Computed properties of SrCaPd2Au8 (Imm2)

SrCaPd2Au8 was derived from SrPdAu4 (P-6m2; itself a constructed crystal) by replacing 50% of the Sr by Ca in an ordered pattern.

The geometry is from PBEsol (420 eV cutoff) under symmetry constraints. Values from the hybrid HSE06, the machine-learned potential PET-OMat-S and r2SCAN follow a separate relaxation.

Computing times, on virtual CPUs of a shared AMD EPYC server
Method | k-points | One run
PBEsol | 7×7×7 | 3.2 min on 1 CPU
r2SCAN | 7×7×7 | 2 min on 2 CPUs
HSE06 | 7×7×7 | 1.8 min on 16 CPUs
PET-OMat-S | n/a | under 1 s on 1 CPU
One run is the wall time to compute the 12-atom cell from scratch, at fixed geometry with those k-points, plus any analysis of its bands, orbitals and charges, which differs between methods.

HSE06 tends to make a metal's bands too wide and its moments too large, so a GGA is often nearer to measurement. The density of states is a broadened average over interpolated bands, and can be 20% or more from the value at the Fermi level itself.

Property | PBEsol | HSE06 | PET-OMat-S | r2SCAN
Formation energy (eV/atom) | −0.464 | −0.505 | −0.502 | −0.511
Volume per atom (Å³) | 19.86 | 20.57 | 20.89 | 20.38
Bulk modulus (GPa) | 122 | n/a | 98 | 113
Density of states within 0.4 eV of E_F (states/eV per atom) | 0.28 | 0.23 | n/a | 0.27
Shear modulus (GPa) | 43 | n/a | 32 | 37
Debye temperature from elasticity (K) | 222 | n/a | 194 | 208

It has no band gap in PBEsol. It has none in HSE06 either.

At 0 K, PBEsol finds no imaginary vibration at the zone centre.

The crystal is orthorhombic (Imm2). Its primitive cell in fractional coordinates:
a, b, c = 5.502, 7.137, 7.137 Å; α, β, γ = 101.2°, 112.67°, 67.33°
Ca 0.999 0.001 0.999
Sr 0.0007 0.4993 0.5007
Pd 0.6745 0.3255 0.6745
Pd 0.6598 0.8402 0.1598
Au 0.3411 0.1589 0.8411
Au 0.3249 0.6751 0.3249
Au 0.9978 0.5003 0.9992
Au 0.9978 0.0008 0.4997
Au 0.5011 0.5003 0.9992
Au 0.5011 0.0008 0.4997
Au 0.5011 0.7437 0.746
Au 0.5011 0.254 0.2563